Relaxed structures: Ga3Ag on amorphous SiO2

The learned potential PET-MAD made the oxide and the electrode by melting and quenching. DFT then relaxed the atoms toward forces of 0.1 eV/Å.

A periodic stack of oxide and electrode (Ag16Ga49O68Si34), relaxed in r2SCAN:
167
Lattice="10.5 0 0 0 10.5 0 0 0 26.2367" pbc="T T T"
O 1.667 4.013 0.006
Si 5.237 1.89 0.069
Si 2.094 8.12 0.16
O 6.374 8.508 0.221
O 1.614 6.573 0.297
O 3.818 2.573 0.382
Si 4.903 9.249 0.376
O 8.859 9.646 0.376
O 8.142 3.992 0.613
Si 2.621 3.367 1.118
Si 7.758 8.717 1.087
O 6.31 2.178 1.235
O 1.69 9.098 1.393
O 8.553 7.378 1.615
Si 7.653 2.901 1.782
O 1.633 2.391 1.935
O 4.554 9.403 1.938
O 8.757 1.75 2.148
O 3.258 4.44 2.164
O 7.226 9.456 2.412
Si 1.429 9.664 2.916
O 10.351 10.164 2.916
Si 5.721 9.563 3.006
O 7.251 3.569 3.217
Si 8.851 6.997 3.16
Si 9.428 0.937 3.418
O 2.208 0.489 3.5
Si 1.586 2.016 3.512
O 10.055 5.931 3.618
O 5.694 0.502 3.707
Si 3.378 4.42 3.791
O 2.017 8.435 3.817
O 7.475 6.488 3.857
O 5.481 8.335 3.996
O 0.056 1.94 4.064
O 4.865 4.013 4.245
O 9.475 8.113 4.235
O 2.396 3.196 4.298
O 3.049 5.923 4.336
O 8.263 0.55 4.515
Si 6.38 3.594 4.604
Si 2.568 7.372 4.92
Si 6.687 0.654 4.993
Si 10.185 6.84 5.042
O 6.439 2.187 5.44
Si 7.454 6.208 5.475
O 6.97 4.684 5.647
Si 5.408 8.417 5.599
O 1.144 7.021 5.708
O 3.791 8.047 5.823
O 6.113 9.903 5.954
O 8.993 6.346 6.06
O 6.389 7.242 6.166
Ga 0.332 1.578 7.991
Ga 1.39 4.093 8.299
Ga 9.512 9.923 8.733
Ga 2.114 10.095 8.704
Ga 3.27 6.531 8.838
Ga 7.388 2.252 8.869
Ga 5.899 6.975 9.097
Ga 0.845 7.922 9.081
Ga 5.019 1.377 9.2
Ga 6.898 9.876 9.199
Ga 10.205 5.659 9.265
Ga 4.402 9.158 9.342
Ga 5.217 4.136 9.409
Ag 8.437 7.639 9.383
Ga 7.676 5.063 9.456
Ga 2.61 2.149 9.572
Ga 9.727 3.026 9.867
Ag 2.819 4.605 10.605
Ga 0.576 0.583 10.731
Ag 8.402 0.853 11.03
Ga 4.239 7.001 11.456
Ag 5.867 1.983 11.659
Ga 0.911 8.526 11.854
Ga 6.879 4.477 11.997
Ga 0.927 5.938 12.004
Ga 4.71 10.097 12.013
Ag 8.714 6.455 12.117
Ga 9.756 3.934 12.405
Ga 6.553 8.144 12.41
Ga 9.013 9.054 12.435
Ga 2.403 0.683 12.604
Ga 4.397 3.882 12.789
Ga 1.787 3.325 12.91
Ga 10.143 1.237 13.252
Ga 3.004 8.336 13.325
Ag 7.172 0.064 13.464
Ga 7.84 2.498 13.556
Ag 5.562 6.109 13.676
Ga 2.752 5.735 13.887
Ga 4.825 1.589 14.138
Ag 0.75 9.457 14.439
Ag 8.133 5.011 14.467
Ga 9.476 7.302 14.634
Ag 5.047 9.311 14.687
Ga 2.287 1.247 15.165
Ga 6.865 7.427 15.564
Ag 6.243 3.238 15.723
Ga 8.689 9.533 15.835
Ga 1.257 3.503 15.89
Ag 10.375 1.051 16.189
Ga 9.113 3.222 16.338
Ga 5.101 5.518 16.324
Ag 10.249 5.5 16.406
Ag 2.545 5.633 16.518
Ga 1.068 7.714 16.505
Ga 7.566 1.245 16.552
Ga 3.796 3.231 16.589
Ga 3.784 7.999 16.579
Ga 4.332 0.759 16.809
Ga 6.201 9.662 17.122
Ga 1.994 10.037 17.075
Ga 7.578 5.097 17.253
Ga 8.784 7.372 17.664
Ag 10.185 9.475 18.1
Ag 6.129 7.313 18.161
O 3.157 10.342 20.08
O 3.178 2.702 20.231
O 7.695 1.06 20.343
O 4.461 5.2 20.252
O 4.837 7.933 20.407
O 9.799 9.773 20.524
O 5.652 2.915 20.785
Si 4.36 9.476 20.8
O 5.459 0.185 20.859
Si 2.792 1.258 20.866
Si 4.243 3.725 20.943
O 1.184 1.223 21.031
Si 6.353 1.523 21.157
Si 4.747 6.488 21.236
Si 8.437 10.417 21.222
Si 0.226 0.098 21.644
O 7.389 9.354 21.871
O 6.056 6.027 22.153
O 3.472 6.562 22.248
O 9.377 0.701 22.346
O 3.561 1.246 22.331
O 3.812 9.193 22.305
O 3.716 4.02 22.473
O 6.905 1.754 22.678
O 1.018 9.661 22.679
Si 3.963 10.471 23.283
Si 3.417 5.372 23.363
Si 6.791 9.243 23.402
O 5.55 10.305 23.702
Si 6.13 6.243 23.812
O 6.127 7.854 23.812
O 1.995 5.423 24.135
Si 7.251 2.242 24.18
O 8.25 3.516 24.193
O 8.18 9.372 24.209
Si 1.278 9.9 24.264
O 2.788 0.024 24.416
O 4.714 5.617 24.352
O 7.365 5.759 24.782
O 0.02 0.235 24.868
O 5.827 2.518 24.922
O 1.285 8.51 25.047
O 8.043 1.208 25.146
Si 8.96 10.394 25.186
Si 8.465 4.645 25.349
O 10.006 5.241 25.335
Si 1.142 5.353 25.541
O 3.693 8.331 26.045
O 5.015 0.292 26.135

A periodic stack of oxide and electrode (Ag16Ga49O68Si34), relaxed in r2SCAN:
167
Lattice="10.5 0 0 0 10.5 0 0 0 27.1702" pbc="T T T"
O 1.485 5.953 0.134
O 3.692 0.073 0.234
O 2.737 3.646 0.756
O 5.347 8.634 1.009
Si 6.745 7.85 1.144
O 10.1 7.624 1.232
Si 0.577 6.349 1.426
O 7.892 8.92 1.518
Si 4.295 9.765 1.468
O 10.226 4.987 1.692
O 1.75 1.4 2.075
O 3.042 8.953 2.105
O 10.118 10.158 2.126
Si 2.501 2.866 2.179
Si 9.355 8.73 2.173
O 6.588 6.7 2.314
O 5.024 0.369 2.41
O 9.957 2.374 2.576
O 1.503 6.822 2.686
Si 0.314 0.979 2.759
Si 10.442 3.902 2.88
O 3.878 2.626 2.985
O 4.035 6.641 3.024
O 1.551 3.795 3.113
Si 2.793 7.693 3.089
Si 5.524 7.032 3.487
Si 4.613 1.335 3.63
O 9.125 8.149 3.682
O 5.64 8.668 3.803
O 9.737 4.607 4.12
O 0.558 0.532 4.319
O 5.875 1.95 4.471
O 3.697 0.465 4.641
O 2.689 8.371 4.56
O 8.599 1.955 4.786
O 7.333 4.218 5.148
O 5.796 6.696 5.08
Si 7.133 2.587 5.199
Si 8.901 8.038 5.291
Si 8.854 4.835 5.434
Si 5.908 8.334 5.404
Si 3.266 9.618 5.441
O 8.919 6.444 5.734
O 7.449 8.656 5.792
Si 0.444 10.383 5.808
O 10.054 9.014 5.912
O 4.657 9.06 6.184
O 1.964 10.062 6.333
Si 9.13 2.176 6.35
O 9.526 3.765 6.527
O 10.211 1.051 6.732
O 7.483 2.124 6.805
Ga 6.661 2.508 8.814
Ga 4.71 4.389 8.855
Ag 5.196 9.198 9.056
Ga 4.461 1.345 9.212
Ag 1.78 5.626 9.231
Ga 9.618 6.282 9.292
Ga 5.841 6.63 9.319
Ga 7.864 8.195 9.512
Ga 7.837 4.475 9.735
Ga 3.423 7.546 9.902
Ga 7.062 0.159 9.997
Ga 2.638 3.188 9.979
Ga 0.866 8.073 9.95
Ga 2.707 10.108 9.99
Ga 0.068 3.834 10.059
Ag 8.816 2.018 10.391
Ga 9.642 9.978 10.377
Ag 0.932 1.346 10.714
Ga 5.168 2.98 11.299
Ag 3.688 5.348 11.342
Ag 7.453 6.487 11.569
Ag 4.986 10.223 11.679
Ga 10.124 6.563 11.957
Ga 7.618 3.764 12.346
Ga 3.596 7.979 12.623
Ga 2.566 0.431 12.654
Ga 7.315 0.489 12.782
Ga 1.055 8.499 13.026
Ga 10.002 0.354 13.097
Ga 2.96 3.148 13.056
Ga 8.738 8.479 13.134
Ga 5.594 5.512 13.215
Ga 10.142 4.121 13.29
Ga 6.154 8.258 13.305
Ga 2.07 5.583 13.508
Ga 5.707 2.662 13.947
Ga 4.984 0.214 14.329
Ga 0.958 2.071 14.369
Ag 8.475 2.201 14.533
Ag 7.785 5.051 14.813
Ag 10.346 6.415 14.812
Ga 2.486 0.012 15.249
Ga 4.025 4.407 15.208
Ag 2.505 7.752 15.215
Ag 10.307 9.243 15.435
Ag 5.311 6.861 15.54
Ga 7.963 7.781 15.629
Ga 6.108 9.527 16.408
Ga 9.923 2.544 16.948
Ga 5.173 2.396 16.981
Ga 0.517 4.878 17.003
Ga 7.79 0.916 17.125
Ga 7.533 3.444 17.066
Ga 1.866 1.722 17.194
Ag 4.057 0.23 17.542
Ga 2.993 3.926 17.549
Ga 8.449 5.789 17.462
Ga 5.386 5.136 17.57
Ga 2.53 6.448 17.605
Ga 1.912 9.183 17.629
Ag 0.059 7.408 17.682
Ga 4.347 8.166 17.812
Ag 10.294 0.145 17.921
Ga 8.429 8.93 17.975
Ga 6.59 7.335 18.54
O 0.265 2.973 20.009
O 2.551 1.892 20.838
O 5.018 0.682 21.029
O 6.15 5.434 21.021
Si 0.957 1.895 21.08
O 0.413 0.363 21.154
O 8.638 4.03 21.208
O 0.137 8.086 21.228
Si 10.252 3.919 21.275
Si 3.989 1.887 21.542
O 4.677 3.328 21.555
O 0.319 5.423 21.575
Si 7.605 5.155 21.762
O 8.47 6.518 21.859
Si 10.075 6.79 22.049
Si 0.293 9.508 22.043
Si 5.36 4.613 22.239
O 0.453 2.859 22.334
Si 4.969 0.027 22.541
O 4.256 9.08 22.674
O 3.904 1.213 23.044
O 6.805 4.463 23.049
O 1.624 9.373 22.967
O 9.424 9.532 22.952
O 4.246 5.282 23.177
O 6.344 0.109 23.387
O 10.225 7.188 23.649
Si 2.975 8.848 23.676
O 2.889 7.289 24.099
Si 9.281 8.431 24.17
O 7.835 7.739 24.416
O 10.495 1.37 24.496
Si 3.932 6.12 24.531
Si 6.446 0.237 25.016
O 5.33 6.813 24.993
O 3.279 9.695 25.007
O 7.921 0.803 25.423
Si 9.527 0.502 25.537
O 5.156 1.09 25.527
Si 6.591 7.707 25.458
O 9.697 9.364 25.455
O 6.202 9.266 25.639
O 2.449 1.564 25.71
Si 0.897 2.009 25.744
O 3.276 5.124 25.652
Si 3.655 0.506 25.868
O 1.012 3.625 25.97
Si 2.139 4.58 26.702
O 10.363 1.201 26.803
O 7.067 7.14 26.9

A periodic stack of oxide and electrode (Ag16Ga49O68Si34), relaxed in r2SCAN:
167
Lattice="10.5 0 0 0 10.5 0 0 0 27.406" pbc="T T T"
Si 2.808 5.471 0.094
Si 1.483 9.664 0.44
O 0.435 2.176 0.584
O 1.251 5.614 0.572
Si 0.187 6.85 0.554
O 0.969 8.215 0.892
O 6.278 8.6 1.054
O 3.673 4.657 1.228
Si 3.836 3.027 1.362
O 9.479 6.73 1.617
O 1.558 0.118 1.745
Si 1.14 1.675 1.974
O 5.129 2.441 2.144
O 2.508 2.522 2.151
O 6.975 0.425 2.37
Si 6.676 9.297 2.439
O 7.982 8.467 3.042
Si 6.18 1.667 3.108
Si 9.11 7.259 3.096
O 0.115 1.836 3.227
O 5.231 9.203 3.209
O 7.069 2.836 3.797
O 0.059 7.597 3.818
O 8.571 5.966 3.908
O 3.007 0.308 4.338
Si 4.515 10.128 4.333
O 5.468 0.94 4.388
O 10.316 3.963 4.707
Si 10.295 2.325 4.76
O 4.373 4.82 5.084
Si 9.28 5.159 5.13
O 2.045 5.948 5.155
Si 0.826 7.063 5.166
O 8.804 1.999 5.424
Si 7.462 3.004 5.378
O 4.399 9.073 5.548
O 0.988 1.622 5.637
O 1.543 8.39 5.742
Si 2.494 1.015 5.751
O 8.039 4.442 5.865
O 3.504 2.267 6.043
O 10.137 6.267 5.975
Si 4.502 3.534 6.143
Si 3.386 5.756 6.075
O 6.037 2.971 6.233
Si 3.02 8.741 6.353
O 3.521 7.206 6.839
O 2.649 10.298 6.873
O 3.719 4.571 7.268
Ga 9.428 9.256 8.198
Ga 7.524 7.465 8.847
Ag 6.965 10.025 8.896
Ag 10.072 6.567 8.967
Ga 1.457 3.339 9.539
Ga 3.654 4.783 9.481
Ga 4.682 0.383 9.688
Ga 5.199 6.92 9.67
Ga 9.729 0.873 9.773
Ga 9.347 3.516 9.762
Ga 7.122 1.881 9.955
Ga 1.956 6.496 9.998
Ga 1.951 0.594 10.148
Ga 0.6 8.707 10.177
Ga 6.03 4.172 10.34
Ga 3.331 8.708 10.295
Ga 8.27 5.685 10.6
Ag 3.722 2.542 10.855
Ga 8.539 9.111 11.013
Ag 0.239 5.088 11.491
Ag 5.866 8.963 11.486
Ag 0.859 2.306 12.013
Ga 6.15 6.331 12.076
Ga 5.649 1.111 12.175
Ga 8.927 1.146 12.293
Ga 2.169 6.654 12.793
Ga 0.073 8.314 12.798
Ga 2.775 4.033 12.908
Ga 3.28 9.039 12.971
Ag 7.992 7.781 13.299
Ag 3.198 1.239 13.407
Ga 0.805 0.101 13.615
Ga 9.684 3.574 13.582
Ga 7.132 2.607 13.682
Ga 5.012 4.958 13.833
Ag 7.685 5.13 14.014
Ga 10.069 6.193 14.107
Ga 5.917 9.169 14.202
Ga 8.649 10.096 14.26
Ga 5.429 1.036 14.892
Ga 1.28 2.538 14.899
Ga 1.815 5.318 15.123
Ga 3.708 7.217 15.055
Ag 3.854 3.167 15.464
Ga 2.937 9.833 15.519
Ag 6.251 6.922 15.642
Ag 0.282 9.329 16.03
Ag 8.573 2.856 16.139
Ga 6.243 4.148 16.174
Ga 8.461 8.064 16.569
Ga 0.104 1.445 16.923
Ga 0.155 6.64 16.861
Ag 8.45 0.093 16.966
Ag 8.307 5.509 17.191
Ga 4.147 0.881 17.335
Ga 6.076 9.598 17.268
Ga 0.083 4.127 17.362
Ga 2.886 5.311 17.498
Ga 6.637 1.772 17.574
Ga 4.483 7.679 17.639
Ga 2.048 8.025 17.616
Ag 2.26 2.74 17.84
Ga 1.863 0.019 18.031
Ga 4.736 3.383 18.253
Ga 5.872 5.754 18.259
O 7.852 1.552 20.115
O 10.235 2.6 20.645
O 10.313 10.434 20.652
Si 9.352 1.249 20.84
O 0.383 7.673 20.97
O 0.965 4.959 21.308
O 5.982 0.204 21.471
Si 7.075 1.407 21.589
Si 0.094 9.143 21.652
Si 0.207 3.593 21.825
Si 0.946 6.472 21.944
O 8.558 1.13 22.285
O 2.415 6.976 22.448
O 9.178 8.999 22.392
O 6.367 2.514 22.574
O 4.084 9.055 22.599
O 1.391 9.37 22.649
O 9.433 4.097 22.727
O 1.094 2.669 22.841
Si 5.378 9.989 22.821
Si 2.671 8.439 23.132
O 10.477 6.404 23.257
O 6.67 9.191 23.39
Si 8.269 9.165 23.694
O 4.953 0.7 23.828
Si 9.861 5.074 23.963
Si 5.782 2.092 24.053
Si 1.059 2.821 24.462
O 8.532 7.861 24.548
O 8.726 10.419 24.6
O 0.596 4.356 24.746
O 4.887 3.232 24.762
O 2.759 8.263 24.752
O 2.491 2.384 25.029
O 8.637 5.366 24.976
O 6.945 1.772 25.12
O 0.018 1.916 25.278
Si 8.585 6.812 25.723
Si 7.83 0.596 25.758
Si 3.646 3.184 25.802
O 5.061 8.372 26.021
O 3.063 4.652 26.124
Si 3.476 8.265 26.213
O 7.024 9.878 26.407
O 9.984 6.944 26.517
O 7.298 7.119 26.643
Si 10.311 1.319 26.758
O 0.437 10.326 26.809
O 8.715 1.241 26.94
Si 6.422 8.474 26.871
O 3.283 6.958 27.143
O 2.908 9.506 27.093
O 3.963 2.471 27.232

A periodic stack of oxide and electrode (Ag16Ga49O68Si34), relaxed in r2SCAN:
167
Lattice="10.5 0 0 0 10.5 0 0 0 26.3758" pbc="T T T"
O 3.325 8.873 0.012
Si 7.307 4.208 0.145
O 5.993 5.143 0.171
Si 4.502 5.55 0.644
O 10.432 2.967 0.669
O 8.632 4.946 0.713
O 7.995 8.995 0.895
O 2.501 2.35 1.029
O 7.104 2.915 1.094
O 0.659 5.417 1.314
Si 9.958 4.33 1.403
O 4.48 6.968 1.43
Si 3.416 8.186 1.495
O 3.959 4.437 1.671
O 4.885 1.98 2.003
O 1.968 7.63 1.951
Si 3.576 2.927 2.072
O 9.832 7.503 2.177
Si 8.934 8.839 2.196
Si 0.726 6.691 2.322
O 9.946 10.094 2.306
Si 6.369 2.439 2.451
O 3.885 9.29 2.565
O 9.695 4.085 2.994
O 7.254 1.277 3.163
O 0.843 1.53 3.295
O 7.978 8.92 3.499
O 2.985 2.958 3.579
O 6.175 3.629 3.566
Si 10.498 0.214 3.68
O 0.809 6.021 3.811
O 7.31 6.38 3.763
Si 4.343 9.433 4.108
Si 10.432 4.73 4.302
Si 7.064 7.909 4.34
O 4.737 0.468 4.41
Si 1.737 2.339 4.386
O 5.553 8.4 4.391
O 0.853 9.658 4.545
O 9.335 0.625 4.711
Si 7.869 1.205 4.682
O 0.867 3.589 4.992
Si 6.48 3.495 5.163
O 3.183 9.105 5.176
O 7.913 2.726 5.254
O 9.3 5.277 5.333
Si 7.826 5.922 5.269
O 2.148 1.23 5.507
O 6.905 0.404 5.712
Si 1.96 10.067 5.697
O 7.666 7.467 5.836
Si 5.346 0.929 5.86
O 5.365 2.574 5.888
O 6.707 4.919 5.887
O 4.584 0.3 7.072
Ga 1.531 5.52 8.049
Ga 1.721 9.68 8.066
Ga 0.312 2.808 8.492
Ga 3.171 7.518 8.572
Ga 8.365 1.808 8.666
Ga 4.208 10.231 8.796
Ga 9.708 5.883 8.875
Ga 9.965 10.296 8.985
Ga 8.441 8.208 9.143
Ga 2.877 3.58 9.199
Ga 4.801 5.416 9.307
Ga 5.691 8.01 9.366
Ga 6.64 3.442 9.64
Ga 6.776 10.395 9.688
Ag 2.052 1.125 9.804
Ga 0.774 7.921 9.817
Ag 7.324 5.947 9.925
Ga 4.708 1.888 10.089
Ag 9.176 3.776 10.507
Ga 1.054 4.917 10.734
Ga 9.891 1.269 11.063
Ga 3.272 6.602 11.193
Ga 2.301 9.032 11.94
Ga 4.991 8.91 11.996
Ga 2.496 3.297 12.122
Ga 8.287 7.157 12.317
Ag 10.031 9.451 12.321
Ga 7.432 9.805 12.319
Ag 5.099 3.307 12.373
Ag 0.695 6.948 12.462
Ga 7.538 4.283 12.62
Ga 1.589 0.91 12.653
Ga 5.451 5.902 12.694
Ga 4.413 0.778 12.82
Ga 10.169 4.682 13.043
Ga 6.962 1.643 13.153
Ga 9.374 2.252 13.383
Ga 3.193 7 13.823
Ga 6.204 7.997 14.09
Ga 3.519 4.457 14.253
Ag 1.249 3.088 14.486
Ag 1.275 8.681 14.634
Ga 9.972 6.7 14.848
Ag 8.581 9.033 14.764
Ag 0.042 0.598 15.001
Ga 2.928 0.651 15.049
Ag 7.509 5.856 14.961
Ag 5.357 2.027 15.197
Ag 4.156 8.83 15.549
Ga 7.405 3.415 16.069
Ga 8.008 0.919 16.183
Ag 5.205 4.686 16.257
Ga 3.253 6.463 16.574
Ga 3.32 3.008 16.671
Ga 1.241 4.491 16.847
Ga 5.942 7.056 16.83
Ga 6.5 9.574 16.793
Ag 9.761 2.709 16.882
Ga 9.189 5.253 17.063
Ga 10.067 9.658 17.143
Ga 0.688 7.175 17.153
Ga 4.406 0.543 17.346
Ga 2.194 9.398 17.261
Ga 1.379 1.411 17.409
Ag 8.395 7.717 17.418
O 4.825 4.103 19.305
O 7.387 3.283 20.223
O 2.497 2.398 20.279
O 10.212 3.447 20.388
Si 3.617 3.647 20.38
Si 5.989 4.103 20.525
O 2.328 4.69 20.613
Si 1.288 3.408 20.884
O 9.012 1.223 21.003
Si 8.781 2.834 20.993
O 6.398 5.605 20.991
O 8.478 7.238 21.14
O 10.418 9.391 21.097
O 4.816 3.476 21.538
Si 9.5 8.253 21.879
Si 9.648 0.101 21.968
Si 7.243 6.562 21.986
O 1.134 3.086 22.46
O 8.471 3.24 22.52
O 6.385 7.775 22.639
O 8.623 9.474 22.598
O 10.348 7.375 22.944
O 10.446 0.754 23.226
O 7.842 5.689 23.206
O 2.11 5.212 23.478
Si 8.501 4.308 23.728
Si 1.078 4.009 23.774
O 4.657 9.545 23.92
O 2.965 7.579 24.041
Si 6.011 8.582 23.99
O 10.063 4.504 24.08
Si 0.083 7.731 24.519
O 0.812 9.176 24.574
Si 0.169 0.141 24.733
Si 2.424 6.213 24.691
O 7.105 9.435 24.766
Si 3.938 8.483 24.946
O 7.648 3.777 24.988
O 1.67 3.358 25.109
O 5.326 7.586 25.106
O 0.975 6.644 25.298
O 9.153 7.858 25.254
O 9.266 0.018 25.518
O 1.132 0.975 25.686
Si 8.361 9.2 25.715
O 3.433 5.629 25.794
Si 1.297 2.42 26.362

A periodic stack of oxide and electrode (Ag16Ga49O68Si34), relaxed in r2SCAN:
167
Lattice="10.5 0 0 0 10.5 0 0 0 27.237" pbc="T T T"
O 6.076 4.529 0.101
Si 1.098 6.192 0.281
O 1.739 1.905 0.474
Si 0.799 3.246 0.644
O 4.979 8.147 0.722
O 7.746 9.695 0.784
O 1.328 4.732 0.964
O 1.266 9.839 0.988
O 0.636 7.286 1.391
Si 5.988 5.233 1.54
O 7.229 6.344 1.695
O 10.218 2.996 1.839
O 4.498 5.838 1.763
Si 4.329 7.451 2.018
Si 1.357 8.597 2.035
O 6.71 0.891 2.321
O 2.87 8.082 2.299
Si 7.853 10.191 2.29
O 9.342 0.268 2.59
O 6.569 4.412 2.866
Si 7.705 5.619 3.109
O 9.233 5.106 3.152
Si 10.02 3.697 3.29
O 5.201 7.729 3.321
O 7.577 8.997 3.37
O 0.67 9.137 3.422
Si 5.913 1.147 3.68
Si 10.437 0.057 3.783
O 1.135 1.183 3.955
O 4.554 1.978 4.008
O 0.981 3.802 4.031
Si 6.53 8.007 4.172
O 5.511 10.175 4.222
O 9.138 2.76 4.262
O 7.385 6.615 4.338
O 6.983 1.708 4.747
Si 1.335 2.495 4.945
O 9.553 0.282 5.16
Si 4.124 1.83 5.608
Si 9.338 1.856 5.611
O 2.746 2.616 5.699
O 5.948 8.334 5.705
Si 5.399 9.859 5.827
O 4.014 0.241 6.095
O 0.273 2.362 6.173
Si 6.743 1.691 6.353
O 5.325 2.481 6.548
O 6.5 0.136 6.76
O 8.233 2.148 6.793
Ga 8.271 6.273 8.234
Ga 10.438 7.62 8.282
Ga 2.255 6.567 8.671
Ga 0.228 4.633 8.847
Ga 0.138 10.21 8.849
Ga 5.724 5.882 9.004
Ag 4.311 8.018 9.039
Ag 9.301 2.153 9.43
Ga 2.707 10.038 9.451
Ga 1.411 2.024 9.624
Ga 8.178 10.244 9.706
Ga 3.016 4.279 9.751
Ga 5.451 10.169 9.817
Ga 7.852 4.273 9.916
Ga 7.194 7.963 10.191
Ga 6.68 1.867 10.446
Ag 3.885 1.687 10.524
Ag 9.382 6.407 10.825
Ag 5.332 4.091 10.931
Ga 0.501 8.498 10.884
Ga 1.368 5.814 11.364
Ga 10.165 3.659 11.511
Ag 5.237 6.95 11.633
Ga 2.956 8.075 11.635
Ga 10.004 0.449 11.685
Ga 7.338 5.525 12.248
Ga 1.624 1.789 12.406
Ag 6.541 9.3 12.552
Ga 3.475 5.307 12.692
Ga 9.097 8.315 12.686
Ga 3.943 10.32 12.682
Ga 7.521 1.238 12.926
Ga 4.1 2.74 13.032
Ag 1.394 9.563 13.27
Ga 8.485 3.587 13.688
Ga 5.297 7.542 14.166
Ga 0.521 3.546 14.291
Ga 1.459 5.866 14.498
Ag 9.255 5.954 14.643
Ga 5.492 0.191 14.81
Ga 9.226 1.264 14.921
Ag 6.242 2.747 14.867
Ga 6.715 5.409 14.863
Ga 7.88 9.16 14.918
Ga 1.393 1.174 14.969
Ga 2.916 8.201 15.018
Ga 10.431 8.197 15.019
Ga 4.13 4.916 15.181
Ga 3.681 2.191 15.549
Ag 1.395 9.56 16.694
Ag 7.562 6.99 16.786
Ga 1.018 3.841 17.039
Ag 2.472 6.137 17.035
Ga 4.877 7.396 16.97
Ga 3.957 10.018 16.968
Ag 7.811 1.89 17.088
Ga 8.953 4.26 17.134
Ag 6.625 9.701 17.169
Ga 10.311 6.515 17.324
Ga 10.208 0.972 17.429
Ga 6.375 4.302 17.372
Ga 9.311 8.957 17.547
Ga 5.293 1.672 17.681
Ga 3.814 3.952 17.677
Ag 2.284 1.565 17.786
O 9.183 4.36 20.102
O 1.123 2.969 20.509
O 1.075 5.695 20.45
Si 0.229 4.312 20.735
O 2.293 0.54 21.431
O 2.327 8.171 21.47
Si 8.586 4.702 21.637
Si 1.401 1.905 21.734
Si 1.759 6.606 21.663
O 8.475 6.314 21.776
O 9.433 8.754 21.785
O 10.408 1.178 21.922
O 7.253 3.979 22.192
O 2.901 5.557 22.185
O 10.057 4.258 22.273
Si 2.202 9.62 22.286
Si 9.894 10.195 22.461
Si 9.484 7.31 22.575
O 0.522 6.811 22.665
O 2.187 2.933 22.825
O 4.699 3.732 23.049
O 0.79 9.676 23.13
O 8.502 0.01 23.196
Si 3.15 4.261 23.168
Si 6.267 3.454 23.4
O 3.266 9.808 23.489
O 6.611 1.868 23.647
O 9.035 7.203 24.123
Si 7.896 1.066 24.234
O 9.106 2.111 24.562
O 2.908 5.012 24.629
O 6.615 4.216 24.772
O 2.378 7.791 24.778
Si 2.835 9.366 24.997
Si 3.101 6.447 25.395
O 7.63 0.241 25.604
O 4.677 6.811 25.574
Si 9.202 6.906 25.703
O 1.798 10.389 25.75
O 4.177 9.399 25.883
O 6.631 8.422 25.959
Si 9.436 2.34 26.126
Si 7.263 4.413 26.235
O 8.113 5.788 26.162
O 0.099 6.284 26.248
O 9.127 8.42 26.307
O 0.118 3.397 26.407
Si 5.115 8.173 26.359
Si 7.827 9.371 26.467
O 8.099 3.082 26.7
O 10.044 0.932 26.765
O 2.572 6.459 26.923
Si 1.107 0.495 27.107
